Relaxed crystal structures

ThGaGe (I41md), no spin, relaxed in r2SCAN:
{"group": "I4_1md", "cell": {"a": 4.176, "c": 15.409}, "sites": [["Th", "4a", 0, 0, 0], ["Ga", "4a", 0, 0, 0.418], ["Ge", "4a", 0, 0, 0.582]]}

AcSi2 (I41/amd), relaxed in r2SCAN:
{"group": "I4_1/amd", "origin": 2, "cell": {"a": 4.55, "c": 13.872}, "sites": [["Ac", "4a", 0, 0.75, 0.125], ["Si", "8e", 0, 0.25, 0.2904]]}

BaSi2 (I41/amd), relaxed in r2SCAN:
{"group": "I4_1/amd", "origin": 2, "cell": {"a": 4.683, "c": 14.161}, "sites": [["Ba", "4a", 0, 0.75, 0.125], ["Si", "8e", 0, 0.25, 0.2929]]}

ThSi2 (I41/amd), relaxed in PBEsol:
{"group": "I4_1/amd", "origin": 2, "cell": {"a": 4.087, "c": 14.348}, "sites": [["Th", "4a", 0, 0.75, 0.125], ["Si", "8e", 0, 0.25, 0.292]]}

ThGa2 (I41/amd), relaxed in PBEsol:
{"group": "I4_1/amd", "origin": 2, "cell": {"a": 4.212, "c": 14.584}, "sites": [["Th", "4a", 0, 0.75, 0.125], ["Ga", "8e", 0, 0.25, 0.2918]]}
